Relaxed surfaces of In6Pb11SnI6Te12 (Cm)

Miller indices refer to the conventional cell with roughly a = 12.7 Å, b = 13.7 Å, c = 14.3 Å, beta = 89.7°. A slab's termination, or an adsorbate's site, needn't be the most stable one. Unless it was free, the lattice is the bulk crystal's, which may come from another functional.

A (100) slab (12 I, 12 In, 22 Pb, 2 Sn and 24 Te atoms), relaxed in r2SCAN+rVV10 with the first 36 atoms held:
72
Lattice="13.6873 0 0 0 14.2881 0 0 0 24.8782" pbc="T T F"
I 0 10.666 10.669
I 4.544 10.76 10.687
I 9.144 10.76 10.687
Te 0 6.017 10.826
Te 0 1.15 10.882
Te 4.585 1.227 10.863
Te 9.103 1.227 10.863
Te 4.582 5.865 10.919
Te 9.105 5.865 10.919
Pb 2.284 13.305 10.907
Pb 6.844 13.332 10.914
Pb 11.404 13.305 10.907
Pb 2.24 8.162 11.011
Pb 11.447 8.162 11.011
Sn 6.844 3.733 11.117
In 6.844 8.182 11.055
In 2.308 3.604 11.336
In 11.379 3.604 11.336
In 6.844 10.508 13.542
In 2.224 10.732 13.801
In 11.463 10.732 13.801
Pb 6.844 6.286 14.109
Pb 2.349 0.967 14.171
Pb 6.844 0.971 14.213
Pb 11.338 0.967 14.171
Pb 2.261 6.195 14.249
Pb 11.426 6.195 14.249
Te 4.569 13.091 14.239
Te 9.118 13.091 14.239
Te 0 13.151 14.237
Te 0 8.318 14.336
Te 4.508 8.333 14.347
Te 9.18 8.333 14.347
I 4.613 3.578 14.411
I 9.074 3.578 14.411
I 0 3.562 14.485
In 0 10.706 7.442
In 4.611 10.697 7.478
In 9.076 10.697 7.478
Pb 4.517 0.939 7.884
Pb 9.17 0.939 7.884
Pb 0 1.001 7.908
Pb 0 6.174 7.852
Te 2.269 13.106 7.902
Te 6.844 13.135 7.9
Te 11.419 13.106 7.902
I 2.274 3.575 7.982
I 11.413 3.575 7.982
Pb 4.572 6.253 7.95
Pb 9.116 6.253 7.95
Te 2.28 8.327 7.996
Te 6.844 8.338 8.015
Te 11.407 8.327 7.996
I 6.844 3.573 8.12
Te 6.844 6.044 17.143
I 2.301 10.776 17.09
I 11.387 10.776 17.09
Te 6.844 1.14 17.198
Te 2.268 1.229 17.182
Te 11.419 1.229 17.182
Te 2.271 5.839 17.238
Te 11.417 5.839 17.238
I 6.844 10.628 17.232
Pb 4.544 13.325 17.216
Pb 9.143 13.325 17.216
Pb 0 13.36 17.22
Pb 4.565 8.158 17.306
Pb 9.122 8.158 17.306
Sn 0 3.806 17.401
In 0 8.218 17.479
In 4.591 3.599 17.67
In 9.096 3.599 17.67

A (010) slab (12 I, 12 In, 22 Pb, 2 Sn and 24 Te atoms), relaxed in r2SCAN+rVV10 with the first 48 atoms held:
72
Lattice="12.6646 0 0 -0.0064 14.2881 0 0 0 30.4896" pbc="T T F"
Pb 1.649 0.969 11.823
Te 4.65 1.146 11.823
I 8.252 3.56 11.823
Sn 11.216 3.729 11.823
Te 4.593 6.014 11.823
Pb 1.543 6.284 11.823
In 11.153 8.179 11.823
Te 8.101 8.316 11.823
In 0.974 10.505 11.823
I 4.433 10.663 11.823
Te 8 13.149 11.823
Pb 11.009 13.328 11.823
In 7.565 10.729 14.047
Te 10.964 1.224 14.082
I 1.846 3.576 14.054
In 5.103 3.6 14.131
Te 11.018 5.861 14.085
Pb 8.015 6.193 14.084
Pb 4.776 8.158 14.063
I 10.784 10.756 14.123
Te 1.669 13.088 14.097
Pb 4.67 13.301 14.107
Pb 7.939 0.965 14.172
Te 1.779 8.331 14.159
Pb 1.607 0.965 16.317
Te 8.112 8.331 16.331
Te 4.631 1.224 16.408
I 8.179 3.576 16.436
In 11.435 3.6 16.359
Te 4.685 5.861 16.405
Pb 1.683 6.193 16.406
Pb 11.109 8.158 16.426
In 1.232 10.729 16.442
I 4.451 10.756 16.367
Te 8.002 13.088 16.392
Pb 11.003 13.301 16.383
Pb 7.981 0.969 18.667
Te 10.983 1.146 18.667
I 1.92 3.56 18.667
Sn 4.884 3.729 18.667
Te 10.925 6.014 18.667
Pb 7.875 6.284 18.667
In 4.82 8.179 18.667
Te 1.769 8.316 18.667
In 7.306 10.505 18.667
I 10.765 10.663 18.667
Te 1.667 13.149 18.667
Pb 4.677 13.328 18.667
Te 7.511 13.256 7.315
I 7.645 3.613 7.424
In 10.761 3.573 7.354
Pb 10.402 13.332 7.405
I 10.786 10.911 9.304
Pb 7.619 1.001 9.515
In 7.462 11.004 9.521
Te 10.815 1.2 9.551
Te 10.988 5.763 9.618
Te 1.732 8.316 9.599
Pb 8.017 5.987 9.796
Pb 4.63 8.284 9.833
Pb 1.684 5.987 20.693
Pb 10.963 8.284 20.656
Te 4.483 1.2 20.938
Te 4.656 5.763 20.871
Te 8.064 8.316 20.891
Pb 1.287 1.001 20.974
In 1.13 11.004 20.969
I 4.454 10.911 21.186
I 1.313 3.613 23.065
In 4.429 3.573 23.135
Pb 4.07 13.332 23.085
Te 1.179 13.256 23.174

A (100) slab (12 I, 12 In, 22 Pb, 2 Sn and 24 Te atoms), relaxed in r2SCAN+rVV10 with the first 18 atoms held:
72
Lattice="13.6873 0 0 0 14.2881 0 0 0 26.8264" pbc="T T F"
In 6.844 10.508 13.284
In 2.224 10.732 13.542
In 11.463 10.732 13.542
Pb 2.349 0.967 13.913
Pb 11.338 0.967 13.913
Pb 6.844 6.286 13.851
Pb 6.844 0.971 13.955
Pb 2.261 6.195 13.991
Pb 11.426 6.195 13.991
Te 4.569 13.091 13.98
Te 9.118 13.091 13.98
Te 0 13.151 13.979
Te 0 8.318 14.078
Te 4.508 8.333 14.088
Te 9.18 8.333 14.088
I 0 3.562 14.226
I 4.613 3.578 14.153
I 9.074 3.578 14.153
In 4.542 10.717 7.232
In 9.145 10.717 7.232
Te 2.247 13.131 7.631
Te 6.844 13.124 7.594
Te 11.441 13.131 7.631
Pb 4.489 0.918 7.668
Pb 9.198 0.918 7.668
Pb 0 1.001 7.713
I 2.302 3.6 7.726
I 11.385 3.6 7.726
Pb 0 6.188 7.732
Pb 4.548 6.324 7.737
Pb 9.139 6.324 7.737
Te 2.245 8.348 7.689
Te 11.443 8.348 7.689
I 6.844 3.605 7.772
Te 6.844 8.402 7.82
I 0 10.702 10.466
I 4.511 10.771 10.462
I 9.176 10.771 10.462
Pb 2.232 8.197 10.644
Pb 11.455 8.197 10.644
Pb 2.252 13.31 10.593
Pb 6.844 13.322 10.576
Pb 11.436 13.31 10.593
Te 0 1.197 10.712
Te 4.603 1.231 10.676
Te 9.084 1.231 10.676
Sn 6.844 3.731 10.702
Te 4.583 5.905 10.729
Te 9.104 5.905 10.729
Te 0 5.998 10.74
In 6.844 8.201 10.821
In 2.33 3.608 10.967
In 11.357 3.608 10.967
Te 6.844 6.029 16.917
I 2.29 10.786 16.899
I 11.398 10.786 16.899
Pb 4.585 13.324 16.949
Pb 9.103 13.324 16.949
Te 6.844 1.154 16.979
Te 2.262 1.259 16.959
Te 11.425 1.259 16.959
Te 2.242 5.853 17.02
Te 11.445 5.853 17.02
In 0 7.877 17.027
Pb 4.568 8.11 17.044
Pb 9.12 8.11 17.044
Pb 0 13.417 16.961
Sn 0 3.582 17.131
I 6.844 10.682 17.052
In 4.621 3.586 17.357
In 9.066 3.586 17.357
In 0 10.127 18.999

A (20-1) slab (12 I, 12 In, 22 Pb, 2 Sn and 24 Te atoms), relaxed in r2SCAN+rVV10 with the first 38 atoms held:
72
Lattice="13.6873 0 0 6.8437 15.631 0 0 0 28.8954" pbc="T T F"
Pb 11.426 7.546 11.57
Pb 15.948 7.546 11.57
Te 6.844 1.73 12.236
Te 2.259 1.808 12.251
Te 11.428 1.808 12.251
Te 4.508 9.462 12.526
Te 9.18 9.462 12.526
Te 13.687 9.452 12.51
In 6.844 11.776 12.671
In 11.463 11.876 12.998
In 15.912 11.876 12.998
Sn 13.687 3.996 13.497
In 4.536 3.789 13.646
In 9.152 3.789 13.646
Te 11.426 6.026 14.181
Te 15.949 6.026 14.181
Te 6.844 6.203 14.158
Te 9.118 13.855 14.354
Te 13.687 13.911 14.377
Te 18.257 13.855 14.354
Pb 4.494 0.23 15.169
Pb 9.193 0.23 15.169
Pb 13.687 0.217 15.209
Pb 4.603 8.088 15.195
Pb 9.084 8.088 15.195
In 13.687 8.089 15.244
I 6.844 10.517 15.897
I 11.387 10.595 15.952
I 15.987 10.595 15.952
I 2.231 2.52 16.447
I 11.457 2.52 16.447
I 6.844 2.476 16.508
Pb 9.128 12.833 17.184
Pb 18.247 12.833 17.184
Pb 13.687 12.854 17.201
Pb 13.687 5.119 17.268
Pb 4.583 4.978 17.359
Pb 9.105 4.978 17.359
In 9.102 14.559 7.42
In 18.272 14.559 7.42
Te 13.687 0.888 8.541
Te 4.576 0.76 8.587
Te 9.111 0.76 8.587
Pb 2.411 2.774 9.418
Pb 11.277 2.774 9.418
Pb 6.844 2.791 9.473
I 9.097 13.101 10.147
I 18.278 13.101 10.147
I 4.592 5.112 10.521
I 9.096 5.112 10.521
I 13.687 5.013 10.679
Pb 6.844 15.347 11.341
Pb 11.321 15.421 11.436
Pb 16.054 15.421 11.436
Pb 6.844 7.614 11.532
Te 6.844 14.777 18.011
Te 11.414 14.831 18.012
Te 15.961 14.831 18.012
Te 6.844 6.898 18.088
Te 11.328 6.926 18.281
Te 16.047 6.926 18.281
In 13.687 9.046 18.305
Sn 6.844 1.563 19.31
In 2.332 1.203 19.394
In 11.355 1.203 19.394
Te 4.623 3.465 19.989
Te 9.064 3.465 19.989
Te 13.687 3.649 19.974
In 6.844 5.631 20.871
Pb 11.529 5.576 20.914
Pb 15.846 5.576 20.914
I 13.687 7.726 21.822

A (201) slab (12 I, 12 In, 22 Pb, 2 Sn and 24 Te atoms), relaxed in r2SCAN+rVV10 with the first 33 atoms held:
72
Lattice="13.6873 0 0 -6.8437 15.6258 0 0 0 28.1304" pbc="T T F"
I -2.3 9.074 11.637
I 2.3 9.074 11.637
I 6.844 8.981 11.658
I 0 1.469 12.236
I 4.613 1.454 12.162
I 9.074 1.454 12.162
Pb 4.603 6.83 12.986
Pb 9.084 6.83 12.986
In 0 6.866 13.018
Pb -4.494 14.595 13
Pb 0 14.616 13.037
Pb 4.494 14.595 13
Te 6.844 4.795 13.686
Te 2.262 4.693 13.833
Te 11.426 4.693 13.833
Te -2.274 12.644 13.939
Te 2.274 12.644 13.939
Te 6.844 12.698 13.913
In 0 10 14.349
In 4.619 10.31 14.495
In 9.068 10.31 14.495
Sn 0 2.823 14.877
In 4.536 2.794 15.13
In 9.152 2.794 15.13
Te 2.259 0.43 15.661
Te 6.844 0.367 15.71
Te 11.428 0.43 15.661
Te -2.336 8.338 15.966
Te 2.336 8.338 15.966
Te 6.844 8.32 15.962
Pb -2.284 14.053 16.597
Pb 2.284 14.053 16.597
Pb 6.844 14.08 16.593
Pb -2.303 11.99 7.376
Pb 2.303 11.99 7.376
Pb 6.844 12.018 7.378
Te 0 10.115 8.109
Te 4.583 10.097 8.13
Te 9.104 10.097 8.13
In -2.232 7.648 8.823
In 2.232 7.648 8.823
In 6.844 7.642 8.77
Te -2.286 13.509 9.908
Te 2.286 13.509 9.908
Te 6.844 13.517 9.921
Te 0 5.734 10.165
Te 4.553 5.734 10.163
Te 9.134 5.734 10.163
Pb -4.55 11.613 10.808
Pb 0 11.618 10.802
Pb 4.55 11.613 10.808
Pb 6.844 3.704 10.922
Pb 2.279 3.792 10.99
Pb 11.408 3.792 10.99
Pb 0 6.31 16.639
Pb 4.589 6.305 16.773
Pb 9.098 6.305 16.773
I -4.541 11.701 17.582
I 4.541 11.701 17.582
I 2.193 3.989 17.841
I 11.494 3.989 17.841
I 0 11.647 17.782
I 6.844 3.959 18.084
Pb -2.287 9.466 18.674
Pb 2.287 9.466 18.674
In 6.844 9.546 18.806
Te 0 7.427 19.497
Te 4.538 7.237 19.671
Te 9.149 7.237 19.671
Sn 6.844 5.607 20.466
In -2.133 5.308 20.617
In 2.133 5.308 20.617
